Relaxed structures from a DFT study of interstitial Cu at the intrinsic stacking fault on (111) in AlP (F-43m)

They can include metastable forms, forms that only their symmetry keeps from distorting, and reference structures, such as a clean host or a free molecule. Many lattices were held, and may come from another functional. Learned potentials proposed many of the starting structures, and made any amorphous part.

A periodic cell with the fault and a point defect at one site (96 Al, 1 Cu and 96 P atoms, charge +1), relaxed in r2SCAN:
193
Lattice="11.6084 -6.7021 0 0 13.4042 0 0 0 25.2968" pbc="T T T"
P 5.797 -3.347 2.35
P 9.673 3.343 2.35
P 9.673 -3.349 2.352
P 0.001 0 2.351
P 3.869 0.001 2.356
P 7.738 0 2.356
P 1.941 3.355 2.35
P 5.804 3.351 2.355
P 0 6.702 2.356
P 3.869 6.703 2.356
P 7.737 6.702 2.351
P 1.934 10.053 2.356
Al 7.73 -4.463 3.118
Al 1.935 -1.117 3.136
Al 5.804 -1.115 3.139
Al 9.673 -1.115 3.136
Al 0.008 2.239 3.118
Al 3.871 2.234 3.139
Al 7.737 2.233 3.139
Al 1.935 5.587 3.139
Al 5.803 5.585 3.136
Al 9.673 5.576 3.117
Al 0.001 8.935 3.139
Al 3.867 8.936 3.139
P 7.719 -4.457 5.491
P 1.936 -1.118 5.512
P 5.803 -1.116 5.514
P 9.673 -1.115 5.512
P 0.018 2.245 5.491
P 3.871 2.234 5.514
P 7.738 2.232 5.513
P 1.935 5.586 5.514
P 5.801 5.584 5.511
P 9.673 5.562 5.49
P 0 8.934 5.514
P 3.867 8.936 5.514
Al 9.673 7.818 6.138
Al 3.871 -2.235 6.298
Al 7.74 -2.227 6.292
Al 11.607 -2.227 6.292
Al 1.94 1.113 6.292
Al 5.804 1.117 6.3
Al 9.673 1.119 6.298
Al 3.867 4.467 6.298
Al 7.731 4.465 6.291
Al 1.934 7.819 6.3
Al 5.798 7.815 6.291
Al 0.006 11.167 6.292
P 9.673 -5.585 8.507
P 3.867 -2.234 8.671
P 7.728 -2.229 8.671
P 1.946 1.124 8.67
P 5.804 1.116 8.673
P 9.673 1.114 8.671
P 0.011 4.473 8.671
P 3.871 4.469 8.671
P 7.739 4.453 8.67
P 1.934 7.818 8.673
P 5.791 7.826 8.67
P -0.001 11.156 8.67
Al 9.673 -3.323 9.408
Al 0.028 -0.017 9.406
Al 7.709 6.685 9.405
Al 5.796 -3.347 9.469
Al 3.876 -0.005 9.472
Al 7.738 0.006 9.472
Al 5.797 3.346 9.472
Al 9.673 3.341 9.469
Al 1.942 3.355 9.469
Al -0.001 6.708 9.472
Al 3.862 6.698 9.472
Al 1.941 10.048 9.472
Cu 9.669 7.798 10.718
P 5.794 -3.346 11.843
P 3.86 0.002 11.847
P 7.74 -0.011 11.847
P 11.606 -0.012 11.847
P 9.673 3.338 11.843
P 1.944 3.356 11.843
P 5.811 3.355 11.848
P 3.878 6.704 11.847
P 1.927 10.057 11.847
P 9.673 -3.41 11.866
P 7.784 6.727 11.868
P 11.56 6.727 11.868
Al 7.727 -2.246 12.639
Al 1.932 1.131 12.639
Al 5.803 1.115 12.646
Al 9.673 1.105 12.65
Al 0.01 4.456 12.639
Al 3.878 4.472 12.65
Al 7.753 4.46 12.64
Al 11.593 4.46 12.639
Al 1.934 7.817 12.646
Al 5.805 7.834 12.639
Al 3.859 11.174 12.65
Al 9.673 -5.585 13.007
P 3.871 -2.236 15.02
P 7.74 -2.236 15.015
P 11.606 -2.236 15.015
P 1.933 1.115 15.015
P 5.804 1.116 15.019
P 9.673 1.118 15.02
P 3.867 4.466 15.021
P 7.738 4.468 15.016
P 1.934 7.818 15.019
P 5.805 7.817 15.015
P 0 11.171 15.016
P 9.673 7.818 15.271
Al 5.805 -3.352 15.815
Al 3.872 -0.002 15.812
Al 7.738 0.002 15.812
Al 1.933 3.35 15.815
Al 5.801 3.348 15.812
Al 9.673 3.351 15.815
Al 0 6.704 15.812
Al 3.866 6.7 15.812
Al 1.937 10.05 15.812
Al 9.673 -3.292 15.873
Al 0.052 -0.031 15.873
Al 7.686 6.671 15.873
P 5.804 -3.351 18.179
P 9.673 -3.335 18.223
P 0.014 -0.009 18.223
P 3.87 -0.001 18.177
P 7.739 0.001 18.178
P 1.934 3.351 18.179
P 5.803 3.351 18.178
P 9.673 3.351 18.179
P -0.001 6.703 18.178
P 3.869 6.701 18.178
P 7.724 6.694 18.223
P 1.936 10.053 18.178
Al 7.732 -4.465 18.986
Al 1.95 -1.126 18.992
Al 5.805 -1.116 18.969
Al 9.673 -1.099 18.992
Al 0.006 2.238 18.986
Al 3.869 2.232 18.969
Al 7.737 2.234 18.969
Al 1.933 5.586 18.969
Al 5.789 5.576 18.992
Al 9.673 5.577 18.986
Al 0.002 8.936 18.969
Al 3.869 8.934 18.969
P 7.737 -4.467 21.348
P 5.804 -1.117 21.336
P 0.002 2.235 21.348
P 3.869 2.234 21.336
P 7.738 2.235 21.336
P 1.934 5.586 21.336
P 9.673 5.583 21.348
P 0 8.937 21.336
P 3.869 8.936 21.336
P 1.94 -1.12 21.352
P 9.674 -1.11 21.352
P 5.798 5.582 21.352
Al 9.673 -5.585 22.129
Al 3.874 -2.237 22.13
Al 7.737 -2.23 22.129
Al 1.938 1.117 22.129
Al 5.804 1.117 22.124
Al 9.673 1.123 22.13
Al 0.001 4.471 22.129
Al 3.864 4.465 22.13
Al 7.737 4.466 22.129
Al 1.935 7.82 22.124
Al 5.801 7.819 22.129
Al 0.002 11.168 22.129
P 9.673 -5.585 24.497
P 3.869 -2.234 24.497
P 7.737 -2.232 24.497
P 1.936 1.118 24.497
P 5.804 1.117 24.493
P 9.673 1.118 24.497
P 0.001 4.47 24.497
P 3.869 4.469 24.497
P 7.738 4.467 24.497
P 1.934 7.82 24.493
P 5.802 7.82 24.497
P 0 11.169 24.497
Al 5.802 -3.35 25.278
Al 9.673 -3.349 25.277
Al 0.001 0 25.277
Al 3.87 0 25.281
Al 7.738 0.002 25.28
Al 9.673 3.35 25.278
Al 1.936 3.352 25.278
Al 5.803 3.35 25.28
Al 0 6.704 25.28
Al 3.868 6.703 25.28
Al 7.737 6.702 25.277
Al 1.935 10.053 25.28

A periodic cell with the fault and a point defect at one site (96 Al, 1 Cu and 96 P atoms, charge +1), relaxed in r2SCAN:
193
Lattice="11.6084 -6.7021 0 0 13.4042 0 0 0 25.2968" pbc="T T T"
Al 9.668 -3.351 -0.002
Al 3.867 -0.05 0.03
Al 7.778 -0.023 0.011
Al 11.605 0.003 -0.001
Al 1.89 3.375 0.03
Al 5.844 3.375 0.03
Al 9.676 3.351 -0.001
Al 3.868 6.748 0.011
Al 7.74 6.705 -0.001
Al 11.566 6.679 0.012
Al 1.931 10.049 -0.001
Al 5.805 10.049 -0.001
P 9.671 -3.35 2.362
P 0.001 0.001 2.367
P 3.868 -0.001 2.379
P 7.736 0.001 2.367
P 11.606 0.001 2.362
P 1.933 3.351 2.379
P 5.803 3.351 2.378
P 9.674 3.352 2.362
P 3.869 6.699 2.367
P 7.74 6.703 2.362
P 1.934 10.051 2.362
P 5.804 10.051 2.362
Al 7.738 -4.468 3.158
Al 11.6 -4.467 3.162
Al 5.806 -1.124 3.163
Al 9.675 -1.118 3.159
Al 3.868 2.234 3.167
Al 7.745 2.235 3.162
Al 1.929 5.591 3.162
Al 5.808 5.591 3.162
Al 9.671 5.584 3.159
Al -0.001 8.936 3.158
Al 3.869 8.938 3.159
Al 1.931 12.28 3.163
P 7.739 -4.468 5.522
P 1.934 -1.118 5.524
P 5.805 -1.118 5.524
P 9.673 -1.117 5.522
P -0.001 2.234 5.524
P 3.87 2.234 5.527
P 7.74 2.234 5.524
P 1.935 5.586 5.524
P 5.804 5.586 5.524
P 9.674 5.585 5.522
P 0 8.936 5.522
P 3.87 8.935 5.522
Al 9.672 -5.585 6.314
Al 3.869 -2.235 6.314
Al 7.74 -2.235 6.314
Al 1.933 1.116 6.314
Al 5.805 1.116 6.314
Al 9.675 1.117 6.314
Al -0.001 4.469 6.313
Al 3.869 4.469 6.314
Al 7.74 4.468 6.313
Al 1.934 7.821 6.314
Al 5.805 7.82 6.314
Al -0.001 11.169 6.314
P 9.674 -5.586 8.679
P 3.87 -2.234 8.679
P 7.74 -2.234 8.679
P 1.935 1.117 8.679
P 5.805 1.117 8.679
P 9.675 1.117 8.679
P 0 4.468 8.679
P 3.87 4.468 8.679
P 7.739 4.468 8.679
P 1.935 7.82 8.679
P 5.805 7.819 8.679
P 0 11.17 8.679
Al 5.805 -3.351 9.473
Al 9.674 -3.351 9.473
Al 0 0 9.473
Al 3.87 0 9.472
Al 7.74 0 9.473
Al 1.935 3.351 9.472
Al 5.805 3.351 9.473
Al 9.674 3.351 9.473
Al 0.001 6.702 9.473
Al 3.87 6.702 9.473
Al 7.739 6.702 9.473
Al 1.935 10.054 9.473
P 5.804 -3.351 11.848
P 9.674 -3.351 11.848
P 0 0 11.848
P 3.87 0 11.848
P 7.739 0 11.848
P 1.935 3.351 11.848
P 5.804 3.351 11.848
P 9.674 3.351 11.848
P 0.001 6.702 11.848
P 3.87 6.702 11.848
P 7.739 6.702 11.848
P 1.935 10.053 11.848
Al 9.674 -5.585 12.637
Al 3.87 -2.234 12.638
Al 7.739 -2.234 12.637
Al 1.935 1.117 12.637
Al 5.804 1.117 12.637
Al 9.674 1.117 12.637
Al 0 4.468 12.638
Al 3.87 4.468 12.637
Al 7.739 4.468 12.638
Al 1.935 7.819 12.637
Al 5.804 7.819 12.637
Al 0 11.17 12.637
P 9.674 -5.585 15.015
P 3.869 -2.235 15.017
P 7.739 -2.234 15.016
P 1.934 1.117 15.017
P 5.804 1.117 15.017
P 9.673 1.117 15.015
P 0 4.468 15.017
P 3.869 4.468 15.017
P 7.739 4.468 15.017
P 1.934 7.819 15.015
P 5.804 7.819 15.015
P 0 11.17 15.015
Al 5.805 -3.352 15.796
Al 9.673 -3.352 15.796
Al 3.869 -0.001 15.794
Al 7.74 -0.001 15.796
Al 1.934 3.351 15.794
Al 5.804 3.351 15.794
Al 9.674 3.35 15.796
Al 0 6.703 15.796
Al 3.869 6.703 15.796
Al 7.739 6.703 15.796
Al 1.934 10.053 15.796
Al -0.001 13.403 15.796
P 9.671 -3.351 18.17
P 3.869 -0.006 18.174
P 7.74 -0.001 18.171
P 11.606 0.001 18.171
P 1.929 3.353 18.174
P 5.808 3.353 18.174
P 9.674 3.351 18.17
P 3.869 6.704 18.171
P 7.739 6.703 18.17
P 11.606 6.701 18.171
P 1.934 10.052 18.17
P 5.804 10.051 18.171
Al 3.869 2.234 18.91
Al 7.738 -4.468 18.955
Al 11.602 -4.471 18.951
Al 5.808 -1.121 18.951
Al 9.674 -1.118 18.954
Al 7.744 2.231 18.951
Al 1.933 5.591 18.951
Al 5.804 5.591 18.951
Al 9.671 5.584 18.954
Al -0.001 8.936 18.955
Al 3.869 8.938 18.954
Al 1.929 12.283 18.951
P 7.737 -4.468 21.33
P 11.594 -4.462 21.328
P 5.803 -1.131 21.328
P 9.671 -1.116 21.329
P 3.867 2.233 21.321
P 7.749 2.24 21.328
P 1.921 5.592 21.327
P 5.814 5.591 21.328
P 9.673 5.585 21.329
P -0.001 8.936 21.33
P 3.868 8.935 21.329
P 1.933 12.273 21.328
Al 7.744 -2.238 22.119
Al 11.601 -2.231 22.119
Al 1.89 1.092 22.092
Al 5.844 1.092 22.092
Al 9.679 1.114 22.119
Al 3.868 4.517 22.092
Al 7.743 4.471 22.12
Al 11.601 4.464 22.119
Al 1.933 7.826 22.119
Al 5.803 7.826 22.119
Al 9.666 7.816 22.119
Al 3.868 11.164 22.119
Cu 3.868 2.234 23.706
P 9.671 -5.58 24.491
P 7.734 -2.238 24.491
P 11.594 -2.227 24.489
P 1.92 1.109 24.504
P 5.815 1.108 24.504
P 9.674 1.122 24.491
P 3.867 4.483 24.503
P 7.749 4.474 24.49
P 1.929 7.818 24.491
P 5.808 7.818 24.491
P 0.002 11.166 24.491
P 3.868 11.155 24.49

A periodic cell with the fault and a point defect at one site (96 Al, 1 Cu and 96 P atoms, charge +1), relaxed in r2SCAN:
193
Lattice="11.6084 -6.7021 0 0 13.4042 0 0 0 25.2968" pbc="T T T"
Al 5.804 -3.315 0.007
Al 1.895 3.318 0.007
Al 5.805 3.291 0.025
Al 9.714 3.318 0.007
Al 3.827 6.716 0.025
Al 7.781 6.716 0.025
P 9.675 -3.36 2.357
P 3.868 -0.013 2.358
P 7.738 -0.013 2.358
P 11.605 -0.01 2.357
P 1.936 3.342 2.362
P 5.803 3.34 2.374
P 9.67 3.342 2.362
P 3.868 6.692 2.374
P 7.738 6.692 2.374
P 1.932 10.043 2.357
P 5.803 10.04 2.362
P 0.001 13.395 2.357
Al 11.606 -4.48 3.154
Al 5.803 -1.126 3.154
Al 9.673 -1.127 3.154
Al 3.866 2.216 3.158
Al 7.741 2.216 3.158
Al 1.926 5.576 3.158
Al 5.803 5.575 3.161
Al 9.68 5.576 3.158
Al 0.001 8.925 3.154
Al 3.864 8.931 3.158
Al 7.743 8.932 3.158
Al 1.934 12.276 3.154
P 5.803 -1.129 5.518
P 9.672 -1.128 5.518
P -0.001 2.224 5.518
P 3.868 2.223 5.52
P 7.738 2.223 5.52
P 11.606 2.224 5.518
P 1.932 5.574 5.52
P 5.803 5.574 5.522
P 9.673 5.574 5.52
P 3.868 8.926 5.52
P 7.738 8.926 5.52
P 1.933 12.276 5.518
Al 7.738 -2.244 6.31
Al 11.606 -2.245 6.31
Al 1.933 1.105 6.31
Al 5.803 1.105 6.309
Al 9.673 1.105 6.31
Al 3.867 4.457 6.31
Al 7.739 4.457 6.31
Al 1.932 7.809 6.309
Al 5.803 7.81 6.31
Al 9.673 7.809 6.309
Al 0 11.159 6.31
Al 3.867 11.16 6.31
P 7.737 -2.245 8.675
P 11.607 -2.245 8.675
P 1.933 1.106 8.675
P 5.803 1.106 8.675
P 9.672 1.106 8.675
P 3.868 4.457 8.675
P 7.737 4.457 8.675
P 11.607 4.457 8.675
P 1.933 7.808 8.675
P 5.803 7.808 8.675
P 9.672 7.808 8.675
P 3.868 11.159 8.675
Al 9.672 -3.362 9.469
Al 3.868 -0.011 9.469
Al 7.737 -0.011 9.469
Al 11.607 -0.011 9.469
Al 1.933 3.34 9.469
Al 5.803 3.34 9.469
Al 9.672 3.34 9.469
Al 3.868 6.692 9.469
Al 7.738 6.691 9.469
Al 11.607 6.691 9.469
Al 1.933 10.042 9.469
Al 5.803 10.043 9.469
P 9.672 -3.362 11.844
P 3.869 -0.01 11.844
P 7.738 -0.011 11.844
P 1.934 3.341 11.844
P 5.803 3.341 11.844
P 9.672 3.34 11.844
P -0.001 6.691 11.844
P 3.868 6.691 11.844
P 7.738 6.691 11.844
P 11.607 6.691 11.844
P 1.934 10.042 11.844
P 5.803 10.042 11.844
Al 7.738 -2.245 12.633
Al 11.607 -2.245 12.633
Al 1.934 1.106 12.633
Al 5.803 1.107 12.634
Al 9.672 1.106 12.633
Al 3.868 4.457 12.633
Al 7.738 4.457 12.633
Al 1.934 7.808 12.634
Al 5.803 7.808 12.633
Al 9.672 7.808 12.634
Al -0.001 11.159 12.633
Al 3.868 11.16 12.633
P 7.739 -2.244 15.012
P 1.934 1.107 15.011
P 5.804 1.107 15.013
P 9.673 1.107 15.011
P -0.001 4.458 15.011
P 3.869 4.458 15.013
P 7.739 4.458 15.013
P 1.934 7.809 15.013
P 5.804 7.809 15.013
P 9.673 7.809 15.013
P 0 11.16 15.011
P 3.869 11.16 15.011
Al 9.673 -3.361 15.792
Al 3.869 -0.01 15.792
Al 7.739 -0.011 15.792
Al 1.933 3.34 15.792
Al 5.804 3.341 15.79
Al 9.675 3.34 15.792
Al -0.001 6.692 15.792
Al 3.869 6.692 15.791
Al 7.739 6.692 15.791
Al 1.934 10.044 15.792
Al 5.804 10.044 15.792
Al 0 13.394 15.792
P 9.674 -3.36 18.167
P 3.869 -0.011 18.166
P 7.739 -0.012 18.167
P 11.607 -0.009 18.166
P 1.933 3.34 18.167
P 5.805 3.336 18.17
P 9.676 3.34 18.167
P 3.865 6.695 18.17
P 7.744 6.695 18.17
P 1.934 10.044 18.166
P 5.804 10.045 18.167
P 0.002 13.395 18.167
Al 3.865 2.221 18.947
Al 7.744 2.221 18.947
Al 1.929 5.573 18.946
Al 5.804 5.575 18.906
Al 9.679 5.573 18.947
Al 3.869 8.933 18.947
Al 7.739 8.932 18.947
Al 11.607 -4.478 18.95
Al 5.804 -1.125 18.951
Al 9.674 -1.127 18.951
Al 0.002 8.925 18.95
Al 1.935 12.277 18.951
P 7.751 -4.47 21.324
P 5.804 -1.128 21.325
P 9.673 -1.127 21.326
P 0.001 2.225 21.326
P 3.869 2.21 21.323
P 7.739 2.21 21.324
P 11.607 2.225 21.326
P 1.922 5.583 21.323
P 5.804 5.575 21.318
P 9.686 5.583 21.324
P 3.858 8.933 21.324
P 1.935 12.278 21.326
Al 7.739 -2.236 22.115
Al 11.602 -2.247 22.115
Al 1.928 1.103 22.115
Al 5.804 1.101 22.116
Al 9.68 1.103 22.115
Al 3.826 4.434 22.086
Al 7.782 4.434 22.087
Al 1.929 7.813 22.115
Al 9.679 7.813 22.116
Al 5.804 7.858 22.087
Al 0.006 11.157 22.115
Al 3.869 11.168 22.115
Cu 5.805 5.575 23.705
P 9.686 -5.588 24.485
P 7.744 -2.246 24.487
P 1.938 1.104 24.487
P 5.804 1.092 24.486
P 9.669 1.103 24.487
P 3.857 4.449 24.497
P -0.001 4.463 24.487
P 7.752 4.45 24.499
P 1.922 7.816 24.485
P 5.804 7.825 24.499
P 0.001 11.165 24.487
P 3.864 11.158 24.487
Al 9.676 -3.358 25.291
Al 3.867 -0.014 25.291
Al 7.74 -0.014 25.291
Al 11.604 -0.01 25.291
Al 1.932 10.046 25.291
Al 0.004 13.394 25.291

A periodic cell with the fault and a point defect at one site (96 Al, 1 Cu and 96 P atoms, charge +1), relaxed in r2SCAN:
193
Lattice="11.6084 -6.7021 0 0 13.4042 0 0 0 25.2968" pbc="T T T"
P 1.934 10.042 2.348
P 9.671 -3.356 2.354
P 3.869 -0.005 2.353
P 7.74 -0.005 2.354
P 11.607 -0.007 2.352
P 1.934 3.347 2.353
P 5.805 3.346 2.354
P 9.675 3.347 2.35
P 3.869 6.695 2.352
P 7.736 6.697 2.354
P 5.802 10.049 2.351
P -0.001 13.399 2.353
Al 11.607 -4.472 3.131
Al 5.805 -1.121 3.133
Al 9.674 -1.123 3.138
Al 3.87 2.23 3.131
Al 7.742 2.23 3.132
Al 11.607 2.226 3.132
Al 1.934 5.581 3.136
Al 5.802 5.579 3.138
Al 9.671 5.581 3.133
Al 3.87 8.928 3.132
Al 7.735 8.932 3.132
Al 1.934 12.275 3.122
P 11.606 -4.473 5.509
P 5.807 -1.121 5.508
P 9.676 -1.127 5.513
P 3.87 2.229 5.509
P 7.746 2.232 5.505
P 11.606 2.22 5.505
P 1.934 5.582 5.512
P 5.8 5.575 5.513
P 9.67 5.582 5.508
P 3.87 8.922 5.505
P 7.73 8.934 5.506
P 1.934 12.251 5.498
Al 1.934 1.081 6.216
Al 7.74 -2.238 6.294
Al 5.814 1.116 6.275
Al 9.674 1.107 6.294
Al 0.005 4.466 6.298
Al 3.863 4.466 6.298
Al 7.736 4.464 6.294
Al 11.596 4.45 6.28
Al 1.934 7.816 6.296
Al 5.802 7.809 6.294
Al 9.663 7.818 6.275
Al 3.881 11.152 6.28
P 1.934 1.13 8.603
P 9.619 -5.548 8.653
P 7.733 -2.23 8.668
P 9.682 1.112 8.668
P 5.858 1.155 8.652
P 11.593 4.446 8.655
P 0.004 4.473 8.674
P 3.864 4.472 8.674
P 7.743 4.473 8.668
P 1.934 7.828 8.67
P 5.794 7.814 8.668
P 3.883 11.148 8.655
Al 3.992 -0.025 9.375
Al 11.486 6.677 9.375
Al 9.671 -3.321 9.471
Al 7.761 -0.003 9.47
Al 9.662 3.338 9.471
Al 1.934 3.364 9.471
Al 5.806 3.381 9.471
Al 0.006 6.709 9.471
Al 3.862 6.708 9.471
Al 7.716 6.699 9.47
Al 5.815 10.04 9.471
Al 1.934 10.058 9.47
Cu 1.935 0.259 10.678
P 5.806 -3.351 11.847
P 9.676 -3.326 11.844
P 7.732 0.004 11.845
P 11.607 0.01 11.848
P 5.801 3.376 11.844
P 9.67 3.351 11.847
P 3.869 6.712 11.848
P 7.744 6.707 11.845
P 1.934 10.056 11.847
P 3.876 -0.016 11.871
P 1.934 3.362 11.868
P 11.6 6.686 11.871
Al 9.654 -5.546 12.636
Al 5.822 1.156 12.636
Al 7.731 -2.227 12.653
Al 11.605 -2.212 12.659
Al 9.67 1.119 12.651
Al 11.606 4.439 12.67
Al 3.871 4.489 12.659
Al 7.745 4.475 12.653
Al 1.934 7.82 12.651
Al 5.806 7.821 12.65
Al 3.87 11.141 12.67
Al 1.932 1.211 12.859
P 9.674 -5.586 15.009
P 7.737 -2.236 15.023
P 11.607 -2.233 15.029
P 5.802 1.117 15.009
P 9.672 1.115 15.022
P 3.869 4.469 15.029
P 7.738 4.466 15.023
P 11.606 4.46 15.036
P 1.934 7.818 15.023
P 5.804 7.817 15.022
P 3.869 11.162 15.036
P 1.934 1.115 15.157
Al 9.672 -3.352 15.816
Al 3.9 -0.019 15.844
Al 7.739 -0.002 15.811
Al 11.607 0.003 15.819
Al 5.804 3.35 15.816
Al 9.667 3.344 15.822
Al 3.869 6.706 15.819
Al 7.737 6.7 15.811
Al 11.576 6.683 15.845
Al 1.934 10.045 15.828
Al 5.809 10.046 15.822
Al 1.934 3.386 15.855
P 9.672 -3.355 18.179
P 3.876 -0.006 18.2
P 7.736 -0.002 18.176
P 5.804 3.348 18.179
P 9.67 3.348 18.185
P 1.934 3.357 18.208
P -0.001 6.701 18.182
P 3.868 6.701 18.182
P 7.739 6.7 18.176
P 11.599 6.696 18.201
P 1.933 10.049 18.189
P 5.805 10.05 18.185
Al 11.603 -4.469 18.98
Al 5.811 -1.124 18.982
Al 9.672 -1.119 18.968
Al 3.873 2.234 18.98
Al 7.737 2.229 18.972
Al 11.605 2.231 18.975
Al 1.934 5.593 18.984
Al 5.804 5.583 18.968
Al 9.664 5.578 18.982
Al 3.871 8.933 18.975
Al 7.739 8.931 18.972
Al 1.934 12.282 18.977
P 11.606 -4.471 21.343
P 5.807 -1.122 21.345
P 9.673 -1.12 21.334
P 3.87 2.231 21.343
P 7.737 2.23 21.338
P 11.607 2.231 21.34
P 1.934 5.585 21.346
P 5.803 5.582 21.335
P 9.669 5.58 21.345
P 3.869 8.933 21.34
P 7.739 8.932 21.338
P 1.934 12.284 21.341
Al 7.741 -2.239 22.127
Al 11.606 -2.236 22.126
Al 1.934 1.114 22.127
Al 5.805 1.113 22.128
Al 9.672 1.113 22.124
Al 3.87 4.466 22.126
Al 7.735 4.463 22.127
Al 11.607 4.464 22.126
Al 1.934 7.819 22.128
Al 5.804 7.815 22.124
Al 9.671 7.815 22.128
Al 3.869 11.167 22.126
P 7.739 -2.239 24.495
P 11.607 -2.238 24.494
P 1.934 1.113 24.495
P 5.804 1.112 24.496
P 9.673 1.112 24.493
P 3.869 4.464 24.494
P 7.737 4.463 24.495
P 1.934 7.814 24.495
P 5.803 7.815 24.493
P 9.672 7.814 24.496
P -0.001 11.166 24.494
P 3.869 11.166 24.494
Al 9.673 -3.356 25.279
Al 3.869 -0.004 25.277
Al 7.739 -0.005 25.279
Al 11.607 -0.005 25.278
Al 1.934 3.348 25.277
Al 5.803 3.346 25.279
Al 9.673 3.347 25.276
Al 3.869 6.697 25.278
Al 7.737 6.697 25.279
Al 1.934 10.048 25.275
Al 5.804 10.049 25.276
Al -0.001 13.4 25.278

A periodic cell with the fault and a point defect at one site (96 Al, 1 Cu and 96 P atoms, charge +1), relaxed in r2SCAN:
193
Lattice="11.6084 -6.7021 0 0 13.4042 0 0 0 25.2968" pbc="T T T"
Cu 1.936 1.117 1.57
P 9.66 -3.345 2.352
P 3.883 -0.007 2.367
P 7.738 0.004 2.354
P 11.601 -0.002 2.354
P 9.676 3.347 2.354
P 1.934 3.366 2.366
P 5.816 3.358 2.352
P 3.873 6.7 2.354
P 7.736 6.706 2.354
P 11.594 6.695 2.367
P 1.933 10.039 2.352
P 5.799 10.049 2.354
Al 11.566 -4.443 3.189
Al 5.843 -1.141 3.171
Al 9.669 -1.115 3.158
Al 7.742 2.234 3.158
Al 11.605 2.23 3.158
Al 3.911 2.259 3.19
Al 1.933 5.631 3.171
Al 5.805 5.588 3.158
Al 9.633 5.562 3.171
Al 3.869 8.932 3.158
Al 7.733 8.936 3.158
Al 1.934 12.239 3.189
P 11.607 -4.469 5.538
P 5.8 -1.116 5.527
P 9.67 -1.117 5.521
P 3.869 2.234 5.538
P 7.739 2.235 5.521
P 11.607 2.231 5.521
P 1.933 5.581 5.526
P 5.805 5.585 5.521
P 9.674 5.586 5.526
P 3.868 8.933 5.521
P 7.735 8.936 5.521
P 1.933 12.286 5.538
Al 7.739 -2.236 6.318
Al 11.602 -2.229 6.322
Al 1.933 1.117 6.326
Al 5.81 1.118 6.322
Al 9.672 1.116 6.317
Al 3.873 4.474 6.322
Al 7.736 4.466 6.318
Al 11.604 4.46 6.322
Al 1.933 7.82 6.318
Al 5.803 7.819 6.317
Al 9.665 7.82 6.321
Al 3.87 11.162 6.321
P 7.737 -2.234 8.681
P 11.607 -2.234 8.683
P 1.933 1.117 8.685
P 5.804 1.117 8.683
P 9.672 1.117 8.681
P 3.869 4.469 8.683
P 7.738 4.468 8.681
P 11.606 4.467 8.683
P 1.933 7.818 8.681
P 5.803 7.819 8.681
P 9.671 7.819 8.683
P 3.869 11.169 8.683
Al 9.671 -3.351 9.479
Al 3.869 -0.001 9.479
Al 7.739 0 9.479
Al 11.607 0.001 9.479
Al 9.672 3.35 9.479
Al 1.933 3.352 9.479
Al 5.804 3.351 9.479
Al 3.869 6.703 9.479
Al 7.736 6.702 9.479
Al 11.606 6.701 9.48
Al 1.933 10.052 9.479
Al 5.804 10.052 9.479
P 5.804 -3.351 11.851
P 9.673 -3.351 11.851
P -0.001 0 11.851
P 3.869 0 11.851
P 7.738 0 11.851
P 1.934 3.351 11.851
P 5.804 3.351 11.851
P 9.673 3.351 11.851
P -0.001 6.702 11.851
P 3.869 6.702 11.851
P 7.738 6.702 11.851
P 1.934 10.053 11.851
Al 9.673 -5.585 12.643
Al 3.869 -2.234 12.643
Al 7.738 -2.234 12.644
Al 1.934 1.117 12.644
Al 5.804 1.117 12.643
Al 9.673 1.117 12.644
Al -0.001 4.468 12.643
Al 3.869 4.468 12.643
Al 7.738 4.468 12.644
Al 1.934 7.819 12.644
Al 5.803 7.819 12.644
Al -0.001 11.17 12.643
P 9.674 -5.584 15.019
P 3.87 -2.233 15.019
P 7.739 -2.233 15.019
P 1.935 1.118 15.019
P 5.804 1.118 15.019
P 9.674 1.118 15.019
P 0 4.469 15.019
P 3.87 4.469 15.019
P 7.739 4.469 15.019
P 1.935 7.82 15.019
P 5.804 7.82 15.019
P 0 11.171 15.019
Al 5.804 -3.35 15.802
Al 9.674 -3.35 15.802
Al 0 0.001 15.802
Al 3.87 0.001 15.802
Al 7.739 0.001 15.801
Al 1.935 3.352 15.802
Al 5.804 3.352 15.802
Al 9.674 3.352 15.802
Al 0 6.703 15.802
Al 3.87 6.703 15.801
Al 7.739 6.703 15.802
Al 1.935 10.054 15.802
P 5.804 -3.35 18.173
P 9.674 -3.35 18.174
P 0 0.001 18.175
P 3.87 0.001 18.174
P 7.739 0.001 18.173
P 1.935 3.352 18.174
P 5.804 3.352 18.175
P 9.674 3.352 18.173
P 0 6.703 18.173
P 3.87 6.703 18.173
P 7.739 6.703 18.173
P 1.935 10.054 18.174
Al 7.738 -4.468 18.956
Al 1.935 -1.116 18.954
Al 5.805 -1.117 18.955
Al 9.674 -1.115 18.955
Al 0 2.235 18.954
Al 3.87 2.235 18.954
Al 7.74 2.234 18.956
Al 1.935 5.587 18.955
Al 5.804 5.587 18.955
Al 9.673 5.585 18.955
Al -0.001 8.937 18.956
Al 3.87 8.937 18.955
P 7.738 -4.467 21.33
P 11.604 -4.465 21.334
P 5.806 -1.117 21.33
P 9.673 -1.116 21.33
P 3.874 2.238 21.333
P 7.74 2.235 21.33
P 1.935 5.587 21.33
P 5.805 5.586 21.33
P 9.672 5.585 21.33
P 0 8.936 21.33
P 3.869 8.935 21.33
P 1.935 12.283 21.334
Al 3.874 -2.237 22.11
Al 7.74 -2.234 22.113
Al 1.935 1.118 22.069
Al 5.81 1.115 22.11
Al 9.674 1.118 22.114
Al -0.001 4.475 22.11
Al 3.87 4.475 22.11
Al 7.738 4.468 22.114
Al 11.603 4.465 22.111
Al 1.934 7.821 22.114
Al 5.804 7.82 22.114
Al 9.668 7.817 22.111
P 9.662 -5.578 24.488
P 7.737 -2.234 24.489
P 11.596 -2.227 24.487
P 1.935 1.118 24.481
P 5.816 1.125 24.487
P 9.673 1.117 24.489
P 3.881 4.475 24.487
P 7.74 4.469 24.489
P 1.934 7.818 24.489
P 5.803 7.819 24.489
P 0 11.158 24.488
P 3.869 11.157 24.487
Al 5.809 -3.355 25.278
Al 9.667 -3.348 25.279
Al 3.912 -0.024 25.251
Al 7.744 -0.003 25.278
Al 11.607 0.007 25.278
Al 9.668 3.347 25.278
Al 1.935 3.401 25.251
Al 5.81 3.355 25.279
Al 3.869 6.709 25.278
Al 7.732 6.699 25.278
Al 11.567 6.679 25.252
Al 1.934 10.047 25.279
